Relaxed structures from a DFT study of a vacancy of Ca next to interstitial H in CaF2 (Fm-3m)

They can include metastable forms, forms that only their symmetry keeps from distorting, and reference structures, such as a clean host or a free molecule. Many lattices were held, and may come from another functional. Learned potentials proposed many of the starting structures, and made any amorphous part.

A supercell with the defect (79 Ca, 160 F and 1 H atoms, charge -1), relaxed in r2SCAN:
240
Lattice="10.8771 10.8771 5.4386 5.4386 -10.8771 -10.8771 -10.8771 10.8771 -5.4386" pbc="T T T"
F -4.091 1.359 -14.958
Ca -0.004 -2.714 -13.591
Ca -2.728 -0.001 -13.597
Ca -5.445 2.721 -13.59
F 1.351 -4.083 -12.233
F -1.377 -1.359 -12.234
F 1.353 -1.364 -12.238
F -4.058 1.36 -12.237
F -1.355 1.356 -12.239
F 1.357 1.363 -12.233
F -6.795 4.079 -12.24
F -4.074 4.081 -12.236
F -1.362 4.073 -12.244
F 1.362 4.074 -12.241
F 1.36 6.798 -12.243
Ca 2.724 -2.714 -10.881
Ca 0.011 0.001 -10.888
Ca 5.441 0 -10.857
Ca -2.716 2.715 -10.878
Ca 2.733 2.708 -10.886
Ca -5.449 5.428 -10.876
Ca 0.006 5.409 -10.907
Ca 2.736 8.158 -10.888
F 1.379 6.765 -9.551
F 4.082 -6.796 -9.523
F 6.795 -6.796 -9.517
F 1.358 -4.077 -9.519
F 4.079 -4.08 -9.513
F 6.8 -4.081 -9.514
F -1.351 -1.357 -9.523
F 1.36 -1.356 -9.515
F 4.077 -1.364 -9.483
F 6.805 -1.365 -9.481
F -4.051 1.36 -9.517
F -1.35 1.36 -9.517
F 1.362 1.359 -9.514
F 4.076 1.363 -9.483
F 6.807 1.363 -9.485
F -4.073 4.084 -9.515
F -1.357 4.077 -9.52
F 1.361 4.073 -9.517
F 4.085 4.079 -9.513
F 6.798 4.08 -9.514
F -6.784 6.806 -9.512
F -4.071 6.801 -9.512
F -1.358 6.767 -9.547
F 4.079 6.795 -9.518
F 6.792 6.8 -9.517
F -1.36 9.49 -9.458
F 1.361 9.49 -9.496
F 4.069 9.525 -9.52
F 6.78 9.515 -9.517
Ca 0.018 8.061 -8.256
Ca 2.713 -5.442 -8.152
Ca 8.157 -5.439 -8.162
Ca 0.001 -2.713 -8.163
Ca 5.438 -2.722 -8.153
Ca -2.714 0.002 -8.16
Ca 2.719 0 -8.152
Ca 8.16 0 -8.152
Ca 0.002 2.72 -8.163
Ca 5.444 2.717 -8.153
Ca -2.73 5.439 -8.154
Ca 2.737 5.427 -8.156
Ca 8.154 5.44 -8.16
Ca 5.414 8.162 -8.153
Ca -5.413 8.162 -8.147
Ca 2.686 10.927 -8.138
F -1.487 12.374 -6.936
F 1.477 12.367 -6.931
F 4.083 -4.079 -6.795
F 6.8 -4.079 -6.789
F 9.518 -4.08 -6.802
F 1.364 -4.042 -6.8
F 4.081 -1.357 -6.784
F 6.801 -1.36 -6.786
F 9.517 -1.367 -6.772
F 12.241 -1.362 -6.792
F 1.361 -1.347 -6.796
F -1.354 1.373 -6.799
F 1.356 1.367 -6.795
F 4.079 1.36 -6.787
F 6.797 1.359 -6.786
F 9.52 1.358 -6.821
F 12.232 1.357 -6.82
F -4.074 4.08 -6.8
F -1.36 4.102 -6.804
F 1.364 4.085 -6.802
F 4.078 4.076 -6.793
F 6.796 4.084 -6.799
F 9.515 4.08 -6.803
F 12.234 4.075 -6.804
F -6.793 6.803 -6.8
F -4.071 6.8 -6.781
F 1.361 6.819 -6.826
F 4.072 6.797 -6.791
F 6.79 6.801 -6.799
F 9.511 6.796 -6.799
F -1.359 6.86 -6.826
F -9.507 9.521 -6.797
F -6.767 9.513 -6.8
F -3.96 9.511 -6.803
F 3.987 9.51 -6.804
F 6.77 9.513 -6.803
F 4.136 12.221 -6.803
F -1.106 9.625 -6.69
F 1.157 9.569 -6.747
H -0.018 9.778 -6.537
Ca 2.725 -2.716 -5.435
Ca 8.146 -2.717 -5.435
Ca 0.001 0.002 -5.439
Ca 5.441 0.002 -5.43
Ca 10.878 0 -5.443
Ca 16.307 0.003 -5.433
Ca -2.721 2.721 -5.442
Ca 2.72 2.717 -5.434
Ca 8.161 2.725 -5.439
Ca 13.589 2.72 -5.436
Ca -5.44 5.441 -5.437
Ca 0.002 5.435 -5.44
Ca 5.433 5.445 -5.433
Ca 10.877 5.434 -5.434
Ca -8.162 8.155 -5.439
Ca -2.697 8.169 -5.371
Ca 2.687 8.178 -5.388
Ca 8.154 8.156 -5.437
Ca -5.443 10.879 -5.435
Ca 5.438 10.877 -5.436
Ca -2.68 13.57 -5.433
Ca 2.677 13.564 -5.433
F 4.086 -1.36 -4.071
F 1.359 -1.35 -4.077
F 6.803 -1.348 -4.073
F 9.519 1.346 -4.144
F 12.226 1.345 -4.139
F -1.361 1.356 -4.08
F 1.361 1.354 -4.079
F 4.076 1.358 -4.075
F 6.797 1.37 -4.08
F 14.946 1.364 -4.079
F -4.081 4.08 -4.082
F -1.36 4.056 -4.086
F 1.354 4.057 -4.082
F 4.074 4.079 -4.079
F 6.789 4.083 -4.081
F 9.513 4.08 -4.087
F 12.239 4.08 -4.085
F -1.356 6.729 -4.094
F 1.353 6.737 -4.095
F -6.803 6.798 -4.079
F -4.08 6.795 -4.069
F 4.07 6.799 -4.073
F 6.795 6.798 -4.08
F 9.513 6.801 -4.083
F -6.829 9.514 -4.08
F -4.146 9.514 -4.088
F 4.137 9.512 -4.092
F 6.822 9.516 -4.076
F -6.829 12.235 -4.08
F -4.14 12.228 -4.091
F 4.138 12.229 -4.086
F -4.085 14.96 -4.074
F -1.352 15.018 -4.089
F 1.355 15.019 -4.085
F 4.087 14.958 -4.077
F 1.474 9.385 -3.952
F -1.497 12.364 -3.954
F 1.489 12.358 -3.957
F -1.488 9.376 -3.941
Ca 2.677 10.881 -2.751
Ca 0.001 13.553 -2.764
Ca 2.722 -0.001 -2.719
Ca 8.18 0.066 -2.706
Ca -0.004 2.716 -2.718
Ca 5.437 2.724 -2.709
Ca 10.876 2.709 -2.682
Ca -2.717 5.436 -2.716
Ca 2.712 5.44 -2.718
Ca 8.161 5.435 -2.713
Ca -0.001 8.194 -2.73
Ca 5.438 8.162 -2.717
Ca -2.68 10.884 -2.749
Ca -5.431 13.583 -2.732
Ca 5.432 13.589 -2.726
Ca -2.708 16.305 -2.731
Ca 2.717 16.308 -2.728
F 6.732 1.349 -1.362
F -1.366 1.358 -1.362
F 1.346 1.356 -1.36
F 4.049 1.359 -1.362
F -1.363 4.075 -1.361
F 1.355 4.074 -1.363
F 4.069 4.079 -1.357
F 6.795 4.079 -1.363
F 9.52 4.149 -1.356
F 12.233 4.144 -1.357
F -1.366 6.791 -1.361
F 1.362 6.791 -1.357
F 4.084 6.791 -1.357
F 6.796 6.801 -1.357
F 9.515 6.835 -1.367
F 4.083 9.512 -1.355
F 6.805 9.522 -1.358
F 9.52 9.533 -1.359
F 4.086 12.24 -1.359
F 6.804 12.238 -1.359
F -1.364 14.959 -1.357
F 1.366 14.959 -1.361
F 4.086 14.962 -1.355
F -1.355 17.679 -1.361
F 1.359 17.678 -1.359
F -1.356 9.521 -1.292
F 1.357 9.52 -1.297
F -1.35 12.229 -1.299
F 1.354 12.23 -1.298
Ca 2.71 2.72 0
Ca -0.004 5.445 -0.005
Ca 5.445 5.431 0
Ca 10.879 5.46 0
Ca 2.715 8.163 -0.005
Ca 8.156 8.163 -0.002
Ca 5.428 10.879 -0.009
Ca 2.712 13.59 -0.012
Ca 0.004 16.302 -0.013
F 6.799 12.238 1.348
F 4.075 4.078 1.357
F 4.078 6.798 1.362
F 6.798 6.802 1.357
F 9.514 6.831 1.364
F 12.247 6.831 1.363
F 4.084 9.517 1.371
F 6.795 9.521 1.364
F 9.518 9.529 1.358
F 4.079 12.235 1.356
F 4.078 14.958 1.358
Ca 5.439 8.154 2.717
Ca 10.881 8.162 2.717
Ca 8.154 10.881 2.713
Ca 5.435 13.597 2.712
F 9.52 9.521 4.075
